Relaxed crystal structures

SnTaS4 (P3m1), relaxed in r2SCAN:
{"group": "P3m1", "cell": {"a": 3.486, "c": 12.819}, "sites": [["Ta", "1a", 0, 0, 0], ["S", "1b", "1/3", "2/3", 0.1182], ["S", "1b", "1/3", "2/3", 0.8819], ["Sn", "1b", "1/3", "2/3", 0.4992], ["S", "1a", 0, 0, 0.3803], ["S", "1c", "2/3", "1/3", 0.6182]]}

MgSnTaS6 (P312), relaxed in r2SCAN:
{"group": "P312", "cell": {"a": 6.327, "c": 5.728}, "sites": [["Ta", "1a", 0, 0, 0], ["Mg", "1c", "1/3", "2/3", 0], ["Sn", "1e", "2/3", "1/3", 0], ["S", "6l", 0.3214, 0.0067, 0.2456]]}

InSnTaS6 (P312), relaxed in r2SCAN:
{"group": "P312", "cell": {"a": 6.331, "c": 6.199}, "sites": [["Ta", "1a", 0, 0, 0], ["In", "1c", "1/3", "2/3", 0], ["Sn", "1e", "2/3", "1/3", 0], ["S", "6l", 0.323, 0.01, 0.2329]]}

In4Sn3Ta3S20 (Pm), relaxed in r2SCAN:
{"group": "Pm", "cell": {"a": 6.318, "b": 18.34, "c": 6.248, "beta": 90.01}, "sites": [["Ta", "1a", 0.005, 0, 0.533], ["In", "2c", 0.5075, 0.099, 0.4337], ["In", "2c", 0.0018, 0.1993, 0.4322], ["Ta", "2c", 0.5053, 0.2936, 0.5242], ["Sn", "2c", 0.002, 0.4003, 0.4517], ["Sn", "1b", 0.5112, 0.5, 0.4519], ["S", "1a", 0.3294, 0, 0.7066], ["S", "1a", 0.7137, 0, 0.2334], ["S", "2c", 0.8357, 0.0991, 0.701], ["S", "2c", 0.1554, 0.0895, 0.2405], ["S", "2c", 0.3373, 0.2046, 0.7151], ["S", "2c", 0.646, 0.2121, 0.2359], ["S", "2c", 0.8281, 0.3038, 0.7076], ["S", "2c", 0.193, 0.3034, 0.2452], ["S", "2c", 0.3402, 0.3998, 0.6949], ["S", "2c", 0.6621, 0.3944, 0.2409], ["S", "1b", 0.8427, 0.5, 0.6928], ["S", "1b", 0.1743, 0.5, 0.2238]]}

In4Sn3Ta3S20 (P1), relaxed in r2SCAN:
{"group": "P1", "cell": {"a": 6.357, "b": 18.257, "c": 6.243, "alpha": 90.12, "beta": 89.69, "gamma": 89.94}, "sites": [["Ta", "1a", 0, 0, 0.53], ["In", "1a", 0.4924, 0.0955, 0.4316], ["In", "1a", -0.0041, 0.1967, 0.4292], ["Ta", "1a", 0.5045, 0.2944, 0.5264], ["Sn", "1a", -0.0009, 0.3963, 0.4436], ["In", "1a", 0.5106, 0.4956, 0.4369], ["Sn", "1a", -0.0028, 0.5964, 0.4437], ["Ta", "1a", 0.5048, 0.6949, 0.5256], ["In", "1a", -0.0038, 0.7973, 0.433], ["Sn", "1a", 0.4974, 0.8958, 0.4457], ["S", "1a", 0.329, 0.9932, 0.7046], ["S", "1a", 0.6967, 0.9929, 0.2443], ["S", "1a", 0.8434, 0.0953, 0.71], ["S", "1a", 0.1415, 0.0845, 0.2351], ["S", "1a", 0.3425, 0.1969, 0.7011], ["S", "1a", 0.6442, 0.2054, 0.2352], ["S", "1a", 0.8291, 0.2989, 0.705], ["S", "1a", 0.1968, 0.299, 0.2412], ["S", "1a", 0.3311, 0.3931, 0.6978], ["S", "1a", 0.6642, 0.3836, 0.2344], ["S", "1a", 0.8388, 0.4969, 0.6812], ["S", "1a", 0.171, 0.4965, 0.2191], ["S", "1a", 0.3289, 0.6004, 0.7031], ["S", "1a", 0.6608, 0.6092, 0.2348], ["S", "1a", 0.828, 0.6944, 0.7059], ["S", "1a", 0.1922, 0.6936, 0.2436], ["S", "1a", 0.3447, 0.7957, 0.7006], ["S", "1a", 0.6417, 0.7888, 0.2383], ["S", "1a", 0.8328, 0.898, 0.6973], ["S", "1a", 0.1614, 0.906, 0.2391]]}

Al4Sn3Ta3S20 (P1), relaxed in r2SCAN:
{"group": "P1", "cell": {"a": 6.179, "b": 17.708, "c": 5.957, "alpha": 89.91, "beta": 89.78, "gamma": 90.04}, "sites": [["Ta", "1a", 0, 0, 0.52], ["Al", "1a", 0.4751, 0.0935, 0.479], ["Al", "1a", -0.0244, 0.1877, 0.4795], ["Ta", "1a", 0.5005, 0.2836, 0.5142], ["Sn", "1a", -0.0197, 0.3901, 0.465], ["Al", "1a", 0.4822, 0.488, 0.4697], ["Sn", "1a", -0.0292, 0.5913, 0.4551], ["Ta", "1a", 0.4798, 0.6872, 0.5301], ["Al", "1a", -0.0262, 0.7935, 0.474], ["Sn", "1a", 0.4818, 0.8898, 0.4558], ["S", "1a", 0.3103, -0.0042, 0.7369], ["S", "1a", 0.6486, -0.0005, 0.2615], ["S", "1a", 0.7976, 0.0929, 0.7172], ["S", "1a", 0.1468, 0.0906, 0.258], ["S", "1a", 0.2992, 0.1887, 0.7128], ["S", "1a", 0.6477, 0.1904, 0.2589], ["S", "1a", 0.8104, 0.285, 0.737], ["S", "1a", 0.1472, 0.2822, 0.2621], ["S", "1a", 0.3236, 0.3902, 0.7117], ["S", "1a", 0.6255, 0.386, 0.2478], ["S", "1a", 0.7994, 0.4905, 0.7042], ["S", "1a", 0.167, 0.4906, 0.2351], ["S", "1a", 0.3172, 0.5883, 0.7263], ["S", "1a", 0.6184, 0.5926, 0.2463], ["S", "1a", 0.8103, 0.6958, 0.7257], ["S", "1a", 0.1508, 0.6979, 0.2582], ["S", "1a", 0.3008, 0.7912, 0.7166], ["S", "1a", 0.6531, 0.784, 0.2496], ["S", "1a", 0.8179, 0.8912, 0.7105], ["S", "1a", 0.1238, 0.8945, 0.2553]]}

Ga4Sn3Ta3S20 (P1), relaxed in r2SCAN:
{"group": "P1", "cell": {"a": 6.293, "b": 17.717, "c": 6.467, "alpha": 89.88, "beta": 91.6, "gamma": 87.07}, "sites": [["Ta", "1a", 0, 0, 0.523], ["Ga", "1a", 0.4924, 0.1055, 0.3015], ["Ga", "1a", 0.9797, 0.204, 0.2996], ["Ta", "1a", 0.5352, 0.287, 0.4562], ["Sn", "1a", 1.0258, 0.3897, 0.4402], ["Ga", "1a", 0.5453, 0.5025, 0.4297], ["Sn", "1a", 1.0112, 0.5944, 0.4876], ["Ta", "1a", 0.5143, 0.6944, 0.5557], ["Ga", "1a", 0.9799, 0.8071, 0.3901], ["Sn", "1a", 0.4938, 0.8945, 0.4736], ["S", "1a", 0.3138, 0.9922, 0.7113], ["S", "1a", 0.6742, 0.9952, 0.2554], ["S", "1a", 0.8329, 0.0887, 0.7183], ["S", "1a", 0.1349, 0.0891, 0.2349], ["S", "1a", 0.4859, 0.1638, 0.6173], ["S", "1a", 0.6515, 0.2033, 0.1345], ["S", "1a", 0.8922, 0.2676, 0.6099], ["S", "1a", 0.2069, 0.294, 0.1999], ["S", "1a", 0.3622, 0.3612, 0.6871], ["S", "1a", 0.6689, 0.3902, 0.2387], ["S", "1a", 0.8401, 0.4812, 0.6774], ["S", "1a", 0.2036, 0.4954, 0.259], ["S", "1a", 0.3616, 0.5856, 0.7046], ["S", "1a", 0.6714, 0.6042, 0.2611], ["S", "1a", 0.8335, 0.6828, 0.7403], ["S", "1a", 0.1775, 0.7012, 0.2964], ["S", "1a", 0.371, 0.7942, 0.7341], ["S", "1a", 0.6422, 0.7856, 0.2649], ["S", "1a", 0.8628, 0.885, 0.6715], ["S", "1a", 0.1556, 0.9045, 0.2446]]}

SnTaWO7 (P21/m), relaxed in r2SCAN:
{"group": "P2_1/m", "cell": {"a": 10.15, "b": 3.761, "c": 6.956, "beta": 100.1}, "sites": [["Sn", "2e", 0.3028, 0.25, 0.1354], ["W", "2e", 0.6744, 0.25, 0.3465], ["Ta", "2e", 0.9669, 0.25, 0.187], ["O", "2e", 0.1441, 0.25, 0.2937], ["O", "2e", 0.5136, 0.25, 0.1864], ["O", "2e", 0.6359, 0.25, 0.5819], ["O", "2e", 0.875, 0.25, 0.3933], ["O", "2e", 0.7548, 0.25, 0.0161], ["O", "2e", 0.3072, 0.25, 0.6853], ["O", "2e", 0.0384, 0.25, 0.9001]]}

Al4Sn3Ta3S20 (P1), relaxed in r2SCAN:
{"group": "P1", "cell": {"a": 12.399, "b": 17.743, "c": 6.232, "alpha": 89.99, "beta": 89.47, "gamma": 89.39}, "sites": [["Ta", "1a", 0, 0, 0.523], ["Ta", "1a", 0.5138, -0.0031, 0.484], ["Al", "1a", 0.25, 0.1097, 0.352], ["Al", "1a", 0.7489, 0.1021, 0.4339], ["Al", "1a", 0.5046, 0.2022, 0.4263], ["Al", "1a", 0.9787, 0.1924, 0.4173], ["Ta", "1a", 0.2739, 0.316, 0.4016], ["Ta", "1a", 0.7556, 0.2931, 0.4899], ["Sn", "1a", 0.0045, 0.399, 0.4388], ["Sn", "1a", 0.5181, 0.4021, 0.4537], ["Al", "1a", 0.2532, 0.5056, 0.4508], ["Al", "1a", 0.7631, 0.4976, 0.434], ["Sn", "1a", -0.0011, 0.6006, 0.4298], ["Sn", "1a", 0.4994, 0.6026, 0.4276], ["Ta", "1a", 0.251, 0.7, 0.5202], ["Ta", "1a", 0.752, 0.6962, 0.5069], ["Al", "1a", 0.4977, 0.8012, 0.4535], ["Al", "1a", 0.997, 0.8007, 0.4492], ["Sn", "1a", 0.2461, 0.9015, 0.4438], ["Sn", "1a", 0.7536, 0.8965, 0.4315], ["S", "1a", 0.146, 0.986, 0.7309], ["S", "1a", 0.6612, 1.0075, 0.6996], ["S", "1a", 0.3405, 0.0065, 0.2435], ["S", "1a", 0.8361, 0.0046, 0.2439], ["S", "1a", 0.4335, 0.1165, 0.6902], ["S", "1a", 0.9096, 0.105, 0.6787], ["S", "1a", 0.0776, 0.0967, 0.2514], ["S", "1a", 0.5839, 0.0997, 0.2445], ["S", "1a", 0.2691, 0.1367, 0.7027], ["S", "1a", 0.6693, 0.1985, 0.6782], ["S", "1a", 0.3441, 0.206, 0.2034], ["S", "1a", 0.827, 0.1999, 0.219], ["S", "1a", 0.4163, 0.3001, 0.6553], ["S", "1a", 0.9257, 0.2899, 0.6736], ["S", "1a", 0.0965, 0.2838, 0.2553], ["S", "1a", 0.5953, 0.2971, 0.2299], ["S", "1a", 0.181, 0.3955, 0.6595], ["S", "1a", 0.6849, 0.4012, 0.6844], ["S", "1a", 0.3363, 0.4067, 0.1848], ["S", "1a", 0.8346, 0.3956, 0.2256], ["S", "1a", 0.4146, 0.5009, 0.6629], ["S", "1a", 0.9162, 0.501, 0.6702], ["S", "1a", 0.0998, 0.4998, 0.2204], ["S", "1a", 0.6014, 0.5006, 0.2204], ["S", "1a", 0.1735, 0.5957, 0.6951], ["S", "1a", 0.6711, 0.5973, 0.6881], ["S", "1a", 0.323, 0.6053, 0.235], ["S", "1a", 0.8241, 0.603, 0.2288], ["S", "1a", 0.418, 0.7059, 0.6964], ["S", "1a", 0.9151, 0.7043, 0.6932], ["S", "1a", 0.0904, 0.7066, 0.2472], ["S", "1a", 0.5885, 0.708, 0.2397], ["S", "1a", 0.1553, 0.7968, 0.6962], ["S", "1a", 0.657, 0.8007, 0.6792], ["S", "1a", 0.3373, 0.7959, 0.2487], ["S", "1a", 0.8395, 0.7911, 0.2338], ["S", "1a", 0.414, 0.9057, 0.6874], ["S", "1a", 0.908, 0.8968, 0.6929], ["S", "1a", 0.0721, 0.9023, 0.2469], ["S", "1a", 0.5751, 0.9026, 0.2309]]}

Al4Sn3Ta3S20 (P1), relaxed in r2SCAN:
{"group": "P1", "cell": {"a": 6.285, "b": 17.873, "c": 6.288, "alpha": 89.88, "beta": 89.08, "gamma": 88.95}, "sites": [["Ta", "1a", 0.02, 0, 0.49], ["Al", "1a", 0.5111, 0.1167, 0.3541], ["Al", "1a", 0.9831, 0.2089, 0.4011], ["Ta", "1a", 0.5605, 0.3266, 0.3915], ["Sn", "1a", 0.0435, 0.4136, 0.4497], ["Al", "1a", 0.5197, 0.5184, 0.4506], ["Sn", "1a", 0.0104, 0.6122, 0.4255], ["Ta", "1a", 0.5084, 0.7076, 0.4892], ["Al", "1a", 1.0023, 0.8066, 0.4441], ["Sn", "1a", 0.5023, 0.9064, 0.4486], ["S", "1a", 0.2835, 0.9962, 0.7254], ["S", "1a", 0.6853, 0.013, 0.248], ["S", "1a", 0.8822, 0.1248, 0.6768], ["S", "1a", 0.1725, 0.1081, 0.2522], ["S", "1a", 0.5552, 0.1436, 0.7005], ["S", "1a", 0.6879, 0.2131, 0.1912], ["S", "1a", 0.8447, 0.306, 0.637], ["S", "1a", 0.2139, 0.2991, 0.2467], ["S", "1a", 0.3874, 0.4059, 0.656], ["S", "1a", 0.7, 0.4143, 0.1798], ["S", "1a", 0.8292, 0.5101, 0.6585], ["S", "1a", 0.2252, 0.5108, 0.2185], ["S", "1a", 0.3508, 0.6076, 0.682], ["S", "1a", 0.6613, 0.6133, 0.2259], ["S", "1a", 0.8363, 0.7144, 0.676], ["S", "1a", 0.1928, 0.7172, 0.2313], ["S", "1a", 0.3136, 0.8052, 0.6762], ["S", "1a", 0.6869, 0.8051, 0.2379], ["S", "1a", 0.8196, 0.9108, 0.6893], ["S", "1a", 0.1578, 0.9106, 0.2352]]}
